Relaxed crystal structures

SrMn3(P2O7)2 (P21/c), relaxed in r2SCAN+U:
{"group": "P2_1/c", "cell": {"a": 7.69, "b": 7.819, "c": 9.662, "beta": 111.68}, "sites": [["Sr", "2a", 0, 0, 0], ["Mn", "2b", 0.5, 0, 0], ["Mn", "4e", 0.3078, 0.1201, 0.4668], ["P", "4e", 0.106, 0.061, 0.7044], ["P", "4e", 0.3803, 0.7044, 0.1925], ["O", "4e", 0.0889, 0.5212, 0.8], ["O", "4e", 0.1213, 0.1833, 0.5884], ["O", "4e", 0.1819, 0.6227, 0.1776], ["O", "4e", 0.2298, 0.117, 0.864], ["O", "4e", 0.3309, 0.8735, 0.1113], ["O", "4e", 0.4666, 0.5815, 0.1132], ["O", "4e", 0.4907, 0.7143, 0.359]]}

SrMn4(PO4)6 (R-3), relaxed in r2SCAN+U:
{"group": "R-3", "cell": {"a": 8.065, "c": 21.918}, "sites": [["Sr", "3a", 0, 0, 0], ["Mn", "6c", 0, 0, 0.1516], ["Mn", "6c", 0, 0, 0.6417], ["P", "18f", 0.2822, -0.0042, 0.2495], ["O", "18f", 0.1333, -0.0857, 0.198], ["O", "18f", 0.0145, -0.1876, 0.6893], ["O", "18f", 0.2157, 0.1329, 0.0965], ["O", "18f", -0.1965, -0.1653, 0.5892]]}

SrMn4(PO4)6 (R-3), relaxed in r2SCAN+U:
{"group": "R-3", "cell": {"a": 7.996, "c": 22.332}, "sites": [["Sr", "3a", 0, 0, 0], ["Mn", "6c", 0, 0, 0.1466], ["Mn", "6c", 0, 0, 0.6501], ["P", "18f", 0.2811, -0.0039, 0.2508], ["O", "18f", 0.1848, -0.0155, 0.1909], ["O", "18f", 0.0916, -0.1325, 0.6987], ["O", "18f", 0.1669, 0.1987, 0.0905], ["O", "18f", -0.1279, -0.2212, 0.6008]]}

SrMn4(PO4)6 (R-3), relaxed in HSE06:
{"group": "R-3", "cell": {"a": 8.034, "c": 22.196}, "sites": [["Sr", "3a", 0, 0, 0], ["Mn", "6c", 0, 0, 0.147], ["Mn", "6c", 0, 0, 0.6497], ["P", "18f", 0.2805, -0.0038, 0.2507], ["O", "18f", 0.1798, -0.0195, 0.1911], ["O", "18f", 0.0856, -0.1341, 0.6981], ["O", "18f", 0.1709, 0.1925, 0.091], ["O", "18f", -0.1319, -0.2177, 0.6004]]}

SrMn4(PO4)6 (P21), relaxed in r2SCAN+U:
{"group": "P2_1", "cell": {"a": 9.524, "b": 9.534, "c": 9.534, "beta": 89.97}, "sites": [["Sr", "2a", 0.0755, 0.0712, 0.816], ["Mn", "2a", 0.5845, 0.5879, 0.3426], ["Mn", "2a", 0.909, 0.4107, 0.8348], ["Mn", "2a", 0.8547, 0.8582, 0.6067], ["Mn", "2a", 0.6396, 0.1432, 0.1088], ["P", "2a", 0.6264, 0.4557, 0.028], ["P", "2a", 0.8698, 0.5459, 0.5283], ["P", "2a", 0.4568, 0.2768, 0.3786], ["P", "2a", 0.0462, 0.7202, 0.8793], ["P", "2a", 0.2791, 0.6307, 0.2049], ["P", "2a", 0.224, 0.3743, 0.7049], ["O", "2a", 0.656, 0.4893, 0.1838], ["O", "2a", 0.8559, 0.5182, 0.6847], ["O", "2a", 0.4829, 0.4341, 0.3985], ["O", "2a", 1.0123, 0.5648, 0.904], ["O", "2a", 0.4343, 0.6459, 0.2347], ["O", "2a", 0.0663, 0.3443, 0.7363], ["O", "2a", 0.7755, 0.4789, 0.9653], ["O", "2a", 0.729, 0.5199, 0.4567], ["O", "2a", 0.4816, 0.209, 0.5219], ["O", "2a", 0.02, 0.7839, 0.0267], ["O", "2a", 0.2089, 0.7735, 0.2333], ["O", "2a", 0.2873, 0.2273, 0.728], ["O", "2a", 0.5769, 0.3028, 0.0134], ["O", "2a", 0.9197, 0.7005, 0.5115], ["O", "2a", 0.3013, 0.2625, 0.3296], ["O", "2a", 0.1985, 0.7388, 0.8294], ["O", "2a", 0.2606, 0.5841, 0.0506], ["O", "2a", 0.2361, 0.4255, 0.5514], ["O", "2a", 0.5256, 0.551, 0.953], ["O", "2a", 0.9738, 0.4581, 0.4433], ["O", "2a", 0.5496, 0.2027, 0.2738], ["O", "2a", 0.9559, 0.8055, 0.7792], ["O", "2a", 0.1914, 0.5275, 0.2915], ["O", "2a", 0.2944, 0.4772, 0.8008]]}

SrMn4(PO4)6 (C2), relaxed in r2SCAN+U:
{"group": "C2", "cell": {"a": 14.59, "b": 8.386, "c": 8.733, "beta": 124.3}, "sites": [["Sr", "2a", 0, 0.3669, 0], ["Mn", "4c", 0.8957, -0.0011, 0.6845], ["Mn", "4c", 0.6045, -0.0001, 0.8015], ["P", "2a", 0, 0.7239, 0], ["P", "4c", 0.1442, 0.1295, -0.0049], ["P", "2b", 0, 0.7872, 0.5], ["P", "4c", 0.358, 0.8574, 0.5017], ["O", "4c", 0.9194, 0.8211, 0.8274], ["O", "4c", 0.0454, 0.0546, 0.8183], ["O", "4c", 0.8746, 0.1273, 0.8463], ["O", "4c", 0.5797, 0.1832, 0.6716], ["O", "4c", 0.4547, 0.9375, 0.6832], ["O", "4c", 0.6209, 0.8695, 0.6514], ["O", "4c", 0.9203, 0.8856, 0.5232], ["O", "4c", 0.8529, 0.18, 0.5296], ["O", "4c", 0.7436, 0.9473, 0.5389], ["O", "4c", 0.5754, 0.115, 0.972], ["O", "4c", 0.6492, 0.8098, 0.9667], ["O", "4c", 0.754, 0.0417, 0.9618]]}
